Crystal record: CaMg2Hg3O6 (C2/m)

CaMg2Hg3O6 was modelled from MgHgO2 (R-3m; itself a constructed crystal) by replacing 33.3% of the Mg by Ca in an ordered pattern.

How was it computed?
Our DFT code relaxed the cell in PBEsol, with our DFT code's soft PAW datasets, plane waves to 420 eV, Gaussian smearing of 0.02 eV. A copy was also relaxed with the hybrid HSE06 (our DFT code) and the machine-learned potential MACE-MPA-0+D3(BJ).

Computing times, on virtual CPUs of a shared AMD EPYC server
Method | k-points | One run
PBEsol (our DFT code) | 5×5×4 | 28 s on 1 CPU
r2SCAN (our DFT code) | 5×5×4 | 26 s on 1 CPU
TASK (VASP) | 5×5×4 | not given
HSE06 (our DFT code) | 3×3×3 | 55 s on 1 CPU
revPBE0 (our DFT code) | 3×3×3 | 60 s on 1 CPU
MACE-MPA-0+D3(BJ) | n/a | under 1 s on 1 CPU
One run is the wall time to compute the 12-atom cell from scratch, at fixed geometry with those k-points, plus any analysis of its bands, orbitals and charges, which differs between methods. Semilocal runs correct the energies, forces and stresses of HSE06 (our DFT code) and revPBE0 (our DFT code) for a coarse k-mesh, and a single run's time leaves them out.

Spin-orbit coupling is left out of the properties listed below, though the crystal holds Hg. The HSE06 k-mesh is coarse, which can put its gap about 0.05 eV off.

Where are the atoms?
The crystal is monoclinic (C2/m). Its primitive cell in POSCAR format:
CaMg2Hg3O6
1.0
4.9746 -2.8721 0.0174
4.9776 2.8773 0.0087
-1.6419 0.948 6.0402
O Ca Mg Hg
6 1 2 3
Direct
0.0568 0.6404 0.1751
0.4181 0 0.1754
0.6972 0.3596 0.1751
0.5819 0 0.8246
0.9432 0.3596 0.8249
0.3028 0.6404 0.8249
0 0 0
0.3334 0.3331 0
0.6666 0.6669 0
0.5 0 0.5
0.8237 0.3526 0.5
0.1763 0.6474 0.5

What is known of its stability?
At 0 K, PBEsol finds no imaginary vibration at the zone centre. Its PBEsol energy of mixing from MgHgO2 and CaHgO2 in the R-3m structure is +14 meV/atom.

What does the calculation predict?
Property | Method and value
Band gap (eV) | PBEsol gives 2.09, HSE06 gives 3.48
Formation energy (eV/atom) | PBEsol gives −1.648, HSE06 gives −1.589, MACE-MPA-0+D3(BJ) gives −1.785
Volume per atom (Å³) | PBEsol gives 14.41, HSE06 gives 14.65, MACE-MPA-0+D3(BJ) gives 14.66
Mean static permittivity | PBEsol gives 8.5

In PBEsol the gap is indirect; the valence edge is mainly O p.